Relaxed crystal structures

IrBe (P-6m2), relaxed in r2SCAN:
{"group": "P-6m2", "cell": {"a": 2.746, "c": 3.481}, "sites": [["Be", "1a", 0, 0, 0], ["Ir", "1d", "1/3", "2/3", 0.5]]}

CrIr (P-6m2), relaxed in revTPSS:
{"group": "P-6m2", "cell": {"a": 2.659, "c": 4.181}, "sites": [["Cr", "1a", 0, 0, 0], ["Ir", "1d", "1/3", "2/3", 0.5]]}
